Relaxed structures: amorphous Si66Mg19P15 oxide

A learned potential made each cell by melting and quenching, and DFT then relaxed it at 0 K.

A cell of the glass, with its volume free (Mg6O67P6Si23), relaxed in r2SCAN+rVV10:
102
Lattice="11.146 0 0 0 11.146 0 0 0 11.146" pbc="T T T"
O 8.879 1.733 0.008
O 3.773 6.644 0.009
O 4.834 4.209 0.064
O 2.623 1.641 0.214
O 10.139 5.863 0.248
Si 9.688 4.345 0.332
Si 5.025 7.663 0.301
Si 3.513 5.078 0.4
Si 10.035 7.415 0.729
O 4.521 9.123 0.732
O 8.508 7.566 1.185
O 7.18 2.593 1.344
O 5.963 7.116 1.491
P 2.959 1.363 1.633
O 9.475 3.644 1.777
O 8.218 0.291 1.887
Si 8.874 1.832 1.88
Mg 5.378 3.427 1.853
Si 3.508 9.529 1.901
O 2.81 10.992 1.888
O 10.551 1.36 2.014
O 3.338 5.078 2.022
O 10.979 7.59 2.011
O 2.296 8.472 1.994
O 4.228 1.92 2.167
Si 7.304 7.593 2.25
O 1.792 1.972 2.55
O 7.221 9.125 2.745
Si 1.123 7.841 2.918
O 5.831 4.755 3.106
Si 8.102 10.41 3.113
P 0.387 1.676 3.166
O 4.423 9.543 3.228
O 8.563 2.182 3.505
Si 3.153 5.794 3.469
O 1.657 6.436 3.511
O 7.497 6.579 3.501
O 9.606 9.928 3.498
Mg 9.629 4.039 3.823
O 4.111 7.041 3.886
O 0.572 0.365 3.979
O 0.02 2.834 4.002
O 0.785 8.903 4.098
P 6.759 5.301 4.159
O 7.456 0.056 4.397
Si 4.514 8.499 4.444
Si 10.925 10.123 4.386
O 7.868 4.351 4.518
O 3.305 4.579 4.516
Si 7.547 1.662 4.643
O 10.214 5.681 4.666
O 5.994 2.152 4.789
O 5.998 8.537 5.089
O 6.055 5.731 5.424
O 3.525 9.141 5.572
O 9.817 7.845 5.817
O 10.498 10.274 5.946
O 4.057 0.684 5.958
P 10.027 6.305 6.004
Si 5.105 1.898 6.128
O 8.279 2.087 6.058
Si 3.107 4.247 6.064
O 1.548 3.774 6.383
O 4.262 3.215 6.565
Si 6.487 8.977 6.564
O 7.983 9.545 6.558
Si 3.926 10.336 6.597
O 0.277 6.256 6.735
Si 9.547 9.189 6.708
O 8.946 5.811 6.915
O 2.906 5.586 7.031
Mg 7.003 5.588 7.094
O 5.43 10.041 7.16
O 6.233 1.546 7.315
Si 1.319 5.152 7.28
P 7.639 2.291 7.48
O 6.395 7.675 7.54
O 7.21 3.717 7.792
O 2.818 10.324 7.754
O 9.867 9.059 8.26
O 8.632 1.708 8.435
O 5.438 5.659 8.529
O 3.821 7.99 8.536
Si 5.267 7.248 8.683
O 0.869 4.84 8.774
O 1.191 8.523 8.841
Si 2.707 9.14 8.937
O 1.142 2.214 9.249
Mg 5.72 4.02 9.429
Si 10.994 9.263 9.424
Mg 10.283 1.474 9.554
O 0.026 10.851 9.713
Mg 1.897 0.521 9.932
Si 1.098 3.689 9.892
O 6.506 2.328 10.063
O 5.891 7.766 10.093
O 2.791 10 10.253
O 10.788 3.501 10.649
O 8.203 4.074 10.7
O 10.446 8.435 10.715
O 2.205 4.394 10.863
P 7.604 2.629 11.001

A cell of the glass, with its volume free (Mg7O63P4Si23), relaxed in r2SCAN+rVV10:
97
Lattice="10.9954 0 0 0 10.9954 0 0 0 10.9954" pbc="T T T"
O 7.569 3.166 0.091
O 9.747 10.719 0.059
O 7.416 6.382 0.204
O 3.273 8.654 0.269
O 1.199 2.233 0.495
O 9.905 4.012 0.601
O 5.759 8.393 0.861
Mg 0.801 4.088 1.021
O 2.869 4.366 0.989
O 6.934 0.541 1.088
Si 10.738 6.939 1.126
O 8.332 8.763 1.055
Si 7.163 7.699 1.182
O 10.961 8.551 1.242
Si 9.738 9.627 1.186
Mg 6.305 4.208 1.344
O 0.974 5.981 1.285
Si 4.26 8.148 1.418
O 4.096 6.568 1.691
Si 3.552 5.188 2.307
O 9.644 6.557 2.296
P 6.423 0.906 2.426
O 7.067 6.987 2.646
O 4.966 0.846 2.714
O 6.731 2.495 2.701
O 4.774 4.192 2.675
O 8.004 4.57 2.725
O 9.719 10.287 2.707
O 9.215 1.949 2.77
O 4.031 8.995 2.761
Si 8.371 6.147 3.137
Si 8.165 3.069 3.314
O 7.342 0.234 3.515
Si 9.008 0.458 3.492
O 2.699 5.446 3.69
O 2.145 1.594 3.762
Mg 4.485 2.484 3.767
Si 3.66 8.988 4.314
O 2.276 8.13 4.534
O 8.523 6.288 4.705
O 0.819 10.267 4.691
O 10.531 7.958 4.849
Si 2.018 0.328 4.857
O 8.277 3.105 4.912
O 0.534 3.639 4.905
O 3.397 10.495 4.876
O 9.386 0.682 5.047
Si 1.746 2.663 5.009
O 3.205 3.459 5.144
O 4.87 8.356 5.168
Si 0.898 8.716 5.201
O 5.457 1.991 5.344
Si 3.093 5.101 5.263
O 4.472 5.834 5.666
Si 9.439 7.14 5.772
Si 8.787 1.914 5.943
O 1.716 1.395 6.086
Si 4.762 7.275 6.373
Mg 10.62 4.34 6.486
O 8.46 8.262 6.47
O 2.144 5.335 6.568
O 7.457 1.365 6.7
P 5.926 1.763 6.731
O 10.079 6.11 6.764
O 1.124 8.678 6.799
O 9.831 2.552 6.935
O 6.142 7.194 7.177
O 5.277 0.451 7.318
O 3.575 7.746 7.37
O 5.743 2.902 7.704
Si 7.394 8.097 7.672
Si 2.091 8.104 7.953
Si 1.798 5.217 8.206
O 6.848 9.507 8.24
O 0.616 4.145 8.255
Mg 10.932 2.316 8.488
O 1.499 6.757 8.624
Si 5.881 10.726 8.689
O 8.118 7.299 8.865
O 2.193 9.3 9.022
O 1.394 1.307 9.135
O 2.98 4.745 9.255
O 6.7 0.869 9.464
O 8.657 4.761 9.536
O 4.614 10.188 9.534
Mg 6.162 2.769 9.584
O 9.397 2.347 9.742
Si 8.591 6.343 10.033
Si 3.177 9.824 10.17
O 3.37 2.353 10.296
P 2.029 1.51 10.471
P 8.958 3.571 10.534
Si 3.6 3.975 10.535
Mg 8.26 0.8 10.643
O 5.184 4.099 10.685
O 9.992 6.753 10.66
O 2.559 0.128 10.969

A cell of the glass, with its volume free (Mg7O68P6Si23), relaxed in r2SCAN+rVV10:
104
Lattice="11.4784 0 0 0 11.4784 0 0 0 11.4784" pbc="T T T"
O 10.645 2.587 0.034
O 11.389 7.293 0.227
Si 5.104 3.192 0.25
Si 8.998 9.478 0.317
O 3.839 4.183 0.443
O 8.523 1.493 0.747
O 9.43 5.534 0.714
O 7.547 10.119 0.719
O 4.811 1.701 0.811
Si 0.08 11.076 0.823
O 1.692 5.567 0.98
O 10.124 10.417 0.993
O 6.425 3.566 1.128
O 9 8.063 1.075
Mg 3.881 8.232 1.051
O 1.602 2.987 1.159
Si 10.116 6.905 1.187
O 1.267 10.028 1.211
Mg 6.725 1.497 1.397
Si 0.098 2.452 1.407
Si 2.563 4.279 1.399
Mg 7.868 4.761 1.623
O 0.163 0.889 1.785
O 4.731 6.662 1.768
Si 6.887 10.083 2.215
O 5.953 8.697 2.311
Mg 4.171 0.787 2.444
O 6.03 11.422 2.433
O 10.973 3.271 2.636
O 2.759 8.577 2.557
P 1.986 9.85 2.603
O 7.042 6.355 2.672
O 10.665 6.941 2.694
P 5.766 7.172 2.707
O 2.787 11.069 2.903
O 3.07 4.381 2.967
O 8.055 9.939 3.32
O 8.732 4.393 3.366
O 0.763 9.743 3.552
O 3.675 2.126 3.802
Si 10.17 3.906 3.877
O 5.352 7.195 4.209
P 3.26 3.482 4.253
Si 10.467 6.736 4.283
Mg 7.747 5.723 4.437
O 11.048 5.177 4.503
O 8.98 0.539 4.714
Si 8.692 10.411 4.718
O 2.785 6.596 4.949
O 9.047 6.968 4.888
O 4.581 4.051 5.031
O 0.167 7.607 5.026
Si 0.16 9.223 4.969
O 10.108 9.701 4.983
O 10.038 2.901 5.115
O 2.103 3.708 5.163
Si 4.154 7.159 5.389
Mg 1.332 5.53 5.575
Si 9.921 1.424 5.701
O 6.835 4.683 5.732
O 11.406 0.793 5.77
O 7.639 10.098 5.9
O 1.039 9.907 6.126
P 5.429 4.684 6.197
O 4.255 8.564 6.168
O 4.872 6.086 6.469
Si 0.928 11.428 6.696
O 2.387 0.656 6.768
O 9.301 1.477 7.187
O 0.724 5.865 7.358
O 5.29 3.976 7.545
Si 7.625 9.753 7.482
Si 4.652 9.081 7.653
O 8.872 8.791 7.789
O 4.238 10.625 7.794
O 6.25 8.998 7.853
Si 3.443 0.517 8.001
O 4.521 1.683 8.076
O 0.33 11.302 8.203
O 7.748 11.141 8.336
Si 8.33 1.159 8.42
O 7.099 2.208 8.401
Si 5.594 2.739 8.6
P 11.475 5.995 8.647
O 10.849 7.441 8.804
O 3.845 8.239 8.778
O 10.448 4.944 8.938
Si 9.315 8.034 9.156
O 2.569 0.534 9.372
Si 1.235 11.092 9.53
O 1.735 9.561 9.642
O 8.376 6.89 9.678
O 9.212 1.335 9.814
O 1.082 5.902 9.806
O 5.379 3.219 10.107
Si 3.111 8.826 10.113
Mg 9.067 5.237 10.238
O 9.38 9.284 10.242
O 8.44 3.505 10.721
O 0.363 0.061 10.792
P 9.16 2.249 11.09
O 2.571 7.557 11.077
O 4.077 9.538 11.141
Si 1.289 6.58 11.266

A cell of the glass, with its volume free (Mg6O67P6Si23), relaxed in r2SCAN+rVV10:
102
Lattice="11.4016 0 0 0 11.4016 0 0 0 11.4016" pbc="T T T"
O 9.168 5.632 0.034
Si 11.322 0.839 0.275
O 0.625 10.855 0.543
O 6.984 4.454 0.925
O 3.028 1.223 0.985
Mg 3.888 8.456 1.094
Si 5.41 4.409 1.24
O 6.917 8.954 1.167
O 9.173 7.898 1.385
O 3.111 6.728 1.525
O 10.871 1.636 1.614
Mg 2.126 10.843 1.715
O 4.936 2.968 1.781
O 3.987 10.176 1.895
P 8.07 8.6 2.142
Si 3.604 2.18 2.314
O 5.174 5.605 2.343
O 2.418 3.09 2.731
P 3.866 6.385 2.785
O 8.598 9.885 2.776
O 8.555 1.089 2.853
O 6.307 11.121 2.885
Si 10.128 1.501 3.019
Si 4.709 10.895 3.164
O 4.103 0.998 3.306
O 7.515 7.71 3.267
O 4.375 7.806 3.267
O 1.773 10.779 3.534
Si 7.791 11.217 3.454
O 10.195 2.951 3.743
O 3.24 5.712 3.936
O 10.744 0.346 3.957
O 0.411 5.513 4.033
Mg 1.963 4.306 4.112
O 9.75 6.967 4.307
O 4.66 9.993 4.52
Si 0.792 11.344 4.601
O 7.88 3.532 4.85
Si 8.224 7.344 4.756
Si 4.087 8.491 4.825
P 10.866 6.077 5.031
Si 9.489 3.402 5.115
O 7.906 11.103 5.052
O 1.254 1.367 5.3
O 7.602 6.053 5.407
O 2.665 8.436 5.452
O 5.432 4.835 5.58
O 10.053 4.85 5.63
O 2.674 3.36 5.67
Si 7.029 4.574 5.748
O 5.135 7.566 5.691
O 7.996 8.605 5.699
O 0.484 10.318 5.835
O 11.385 6.901 6.15
O 9.828 2.339 6.277
Si 8.117 10.104 6.326
P 2.037 2.211 6.364
Si 4.934 6.154 6.447
Mg 1.269 8.227 6.727
O 3.432 5.948 7.008
O 9.566 10.171 6.984
O 2.878 1.308 7.208
O 0.873 2.86 7.25
O 7.306 4.072 7.28
Si 11.106 10.509 7.268
Si 10.83 2.163 7.538
O 7.087 10.475 7.502
O 11.161 0.618 7.807
O 5.934 6.162 7.758
O 0.472 9.487 8.196
Mg 3.793 0.124 8.425
Si 6.438 4.783 8.457
Si 2.842 6.26 8.481
O 1.598 7.212 8.463
O 4.065 9.543 8.659
O 5.509 0.674 8.92
O 10.133 2.764 8.855
O 5.144 3.896 8.89
Si 6.9 11.38 8.873
O 8.11 1.067 9.021
O 4.045 7.105 9.298
O 2.735 4.904 9.356
O 7.33 5.043 9.751
Mg 0.803 8.457 9.799
P 3.963 8.567 9.765
Si 9.183 1.911 9.866
Si 3.969 4.083 9.975
O 2.776 0.253 10.094
O 7.129 10.307 10.145
O 3.365 2.644 10.392
O 7.915 7.786 10.522
O 10.657 7.749 10.606
O 10.056 0.825 10.686
O 2.799 8.733 10.749
O 5.228 8.576 10.797
P 2.549 1.465 10.905
O 8.582 3.012 10.893
Si 6.857 8.938 10.878
O 1.067 1.885 10.982
Si 8.044 4.516 11.101
Si 9.331 7.234 11.211
O 4.573 4.769 11.302

A cell of the glass, with its volume free (Mg7O63P4Si23), relaxed in r2SCAN+rVV10:
97
Lattice="11.0124 0 0 0 11.0124 0 0 0 11.0124" pbc="T T T"
O 6.832 6.147 0.004
O 2.788 4.872 0.161
Si 8.207 7.086 0.159
O 0.484 2.281 0.308
O 7.892 8.596 0.281
Mg 10.487 0.575 0.405
O 4.508 9.085 0.583
O 3.749 0.427 0.893
Si 2.139 6.086 1.044
O 4.689 3.323 1.149
P 6.22 2.831 1.323
O 9.069 6.448 1.385
O 8.442 0.509 1.454
O 3.529 6.843 1.539
O 10.971 10.216 1.674
Si 4.1 8.266 1.921
O 5.996 1.597 2.16
O 1.208 5.683 2.228
O 6.867 3.897 2.272
Mg 3.945 1.629 2.402
O 5.435 8.212 2.843
O 2.952 9.07 2.781
Si 8.214 0.665 3.019
Si 9.007 6.306 2.973
Si 10.792 10.408 3.212
O 8.989 4.76 3.456
O 7.691 7.075 3.511
O 0.349 0.892 3.647
O 8.444 2.184 3.565
Si 7.827 3.666 3.624
O 4.46 10.979 3.66
O 2.644 2.308 3.849
O 10.276 6.917 3.787
O 9.249 10.63 3.783
Si 6.263 7.51 4.035
O 7.028 0.087 4.079
Mg 1.013 5.874 4.097
Si 3.307 9.87 4.118
O 0.298 9.216 4.217
Si 1.635 1.243 4.504
O 2.84 5.489 4.559
O 5.434 6.254 4.587
Si 5.605 0.536 4.676
O 5.349 2.074 4.895
O 2.268 10.813 4.855
O 7.03 3.944 5.005
Si 10.461 8.066 5
O 3.879 8.868 5.247
O 6.437 8.564 5.308
Mg 2.381 3.696 5.411
Si 4.159 5.711 5.393
Mg 8.188 10.033 5.571
O 9.155 8.462 5.723
Si 5.856 3.254 5.926
O 4.468 4.169 5.894
O 1.32 1.926 5.987
O 0.796 4.724 6.049
O 0.454 7.195 5.957
O 5.479 10.794 6.109
Si 5.179 9.21 6.159
O 3.924 6.544 6.755
Si 0.304 5.912 7.006
O 6.194 2.834 7.382
O 8.265 10.756 7.378
O 10.602 0.475 7.543
Si 1.016 1.251 7.463
O 9.753 5.683 7.609
O 2.157 0.094 7.672
O 4.989 8.722 7.657
Si 4.545 7.216 8.076
P 9.179 0.542 8.278
O 1.163 6.338 8.315
O 8.817 1.993 8.395
O 5.912 6.508 8.516
O 1.136 2.408 8.571
Mg 7.201 2.749 8.994
O 7.723 4.754 8.966
O 1.549 8.893 9.027
P 9.28 5.327 9.075
Si 2.2 10.359 9.12
O 3.473 7.168 9.257
Si 1.85 7.334 9.386
Si 6.352 5.468 9.648
O 3.743 10.32 9.639
O 9.307 10.974 9.718
O 5.115 4.408 9.834
O 10.117 4.376 9.778
O 9.029 6.713 9.754
O 1.398 0.34 10.111
Si 1.495 2.039 10.152
O 3.082 2.551 10.198
O 5.915 10.922 10.628
Si 3.891 3.823 10.768
O 1.442 7.033 10.906
O 6.888 2.755 11.008
Mg 7.766 10.427 10.972
P 4.517 10.536 10.987

A cell of the glass, with its volume free (Mg7O68P6Si23), relaxed in r2SCAN+rVV10:
104
Lattice="11.1745 0 0 0 11.1745 0 0 0 11.1745" pbc="T T T"
Si 0.472 7.23 0.018
O 8.751 4.55 0.06
Si 8.055 1.188 0.391
O 1.996 7.058 0.452
O 4.664 6.619 0.742
O 4.216 0.675 0.909
O 11.144 10.384 0.93
O 7.337 10.973 0.91
O 6.445 4.235 1.103
O 7.601 6.518 1.07
Si 10.002 9.221 1.058
Si 0.995 0.408 1.213
P 7.695 5.049 1.198
O 10.859 3.997 1.294
O 10.821 7.839 1.264
O 8.427 2.094 1.666
O 0.186 1.55 2.012
O 8.739 9.322 2.064
Mg 6.069 7.123 2.193
P 7.401 10.106 2.225
O 6.217 9.147 2.294
O 2.188 11.162 2.307
Si 3.653 0.824 2.404
O 8.434 4.563 2.482
Si 11.113 3.002 2.574
O 3.331 2.422 2.655
Si 8.302 3.003 3.027
O 3.336 5.015 3.366
O 7.518 10.985 3.412
O 4.591 0.185 3.52
O 1.12 3.665 3.461
O 4.431 7.259 3.507
O 9.882 2.94 3.663
Si 2.738 3.499 3.691
O 10.933 9.842 3.661
O 7.085 6.531 3.808
Mg 4.62 9.326 3.844
O 7.15 2.669 4.008
O 9.554 7.564 4.073
Mg 1.428 10.608 4.055
Mg 6.293 1.004 4.282
P 3.801 6.167 4.304
O 2.713 9.241 4.543
Si 8.396 6.557 4.662
Si 10.365 8.808 4.702
O 1.685 1.005 4.966
O 2.578 6.674 5.115
O 3.071 3.18 5.219
O 9.21 5.264 5.266
O 4.729 5.477 5.32
Mg 10.484 3.819 5.535
O 5.579 9.181 5.496
O 0.457 8.166 5.583
Si 2.067 8.219 5.582
O 9.387 9.503 5.85
O 6.455 0.329 6.044
Si 2.201 2.019 6.042
O 8.105 7.247 6.22
P 6.009 10.164 6.535
O 0.9 2.843 6.618
Si 8.474 8.676 6.881
Si 4.871 5.427 6.955
O 3.227 1.399 7.141
O 2.551 8.529 7.109
O 6.407 4.971 7.159
Mg 9.319 5.885 7.215
O 7.162 9.496 7.39
O 10.432 4.348 7.473
O 4.568 6.908 7.516
O 4.852 10.415 7.566
O 3.861 4.389 7.689
Si 4.318 0.713 8.102
Si 0.178 3.236 8.198
O 2.102 6.223 8.187
Si 3.172 7.479 8.156
O 9.364 8.187 8.182
O 5.629 1.654 8.279
O 8.258 0.846 8.438
O 10.79 1.717 8.422
O 7.649 3.329 8.462
P 7.057 4.773 8.598
O 8.18 5.734 8.732
Si 2.7 4.805 8.766
Si 7.082 1.866 8.904
O 1.591 3.681 8.904
O 10.413 10.45 8.857
Si 9.747 0.728 9.117
Si 10.126 8.963 9.394
O 3.669 0.389 9.525
O 5.983 4.841 9.611
O 3.498 7.917 9.684
O 0.282 8.121 9.835
O 10.552 3.513 9.974
O 3.314 5.323 10.198
O 6.99 1.831 10.532
O 9.431 0.927 10.725
O 3.804 2.834 10.659
Si 3.39 1.333 10.813
O 10.932 5.797 10.82
O 9.273 9.107 10.764
Si 3.46 6.825 10.923
O 1.778 1.028 11.137
Mg 4.889 4.352 11.109
P 10.293 4.433 11.088
